Relaxed crystal structures

GaSiO3 (P21), relaxed in r2SCAN:
{"group": "P2_1", "cell": {"a": 8.834, "b": 4.968, "c": 7.392, "beta": 113.33}, "sites": [["Si", "2a", 0.1043, 0.8646, 0.0976], ["Si", "2a", 0.1073, 1.0254, 0.5086], ["Ga", "2a", 0.374, 0.9567, 0.9471], ["Ga", "2a", 0.4615, 0.3953, 0.3441], ["O", "2a", 0.2653, 0.763, 0.0663], ["O", "2a", 0.9589, 0.6416, 1.0256], ["O", "2a", 0.1529, 0.9212, 0.3288], ["O", "2a", -0.0008, 0.2976, 0.4369], ["O", "2a", 0.2781, 1.0798, 0.6932], ["O", "2a", 0.5246, 0.7434, 0.8958]]}

GaSiO3 (P1), no spin, relaxed in r2SCAN:
{"group": "P1", "cell": {"a": 8.763, "b": 4.957, "c": 7.562, "alpha": 90.67, "beta": 115.01, "gamma": 89.03}, "sites": [["Ga", "1a", 0.1036, 0.8646, 0.0956], ["Si", "1a", 0.8983, 0.3656, 0.9002], ["Si", "1a", 0.1091, 0.8702, 0.5125], ["Si", "1a", 0.8952, 0.3748, 0.492], ["Si", "1a", 0.3798, 0.9062, 0.9377], ["Ga", "1a", 0.6237, 0.4046, 0.057], ["Ga", "1a", 0.3811, 0.3847, 0.2779], ["Ga", "1a", 0.6359, 0.8824, 0.7204], ["O", "1a", 0.2869, 0.746, 0.0511], ["O", "1a", 0.7378, 0.2405, 0.9292], ["O", "1a", 0.9068, 0.6891, 0.9411], ["O", "1a", 0.0749, 0.2249, 0.0427], ["O", "1a", 0.1772, 0.7932, 0.3521], ["O", "1a", 0.8514, 0.2955, 0.6732], ["O", "1a", 0.0358, 0.6071, 0.5733], ["O", "1a", 0.9668, 1.1068, 0.4264], ["O", "1a", 0.257, 0.9809, 0.7136], ["O", "1a", 0.7308, 0.4842, 0.3122], ["O", "1a", 0.535, 0.7252, 0.9313], ["O", "1a", 0.4512, 0.1912, 0.0495]]}
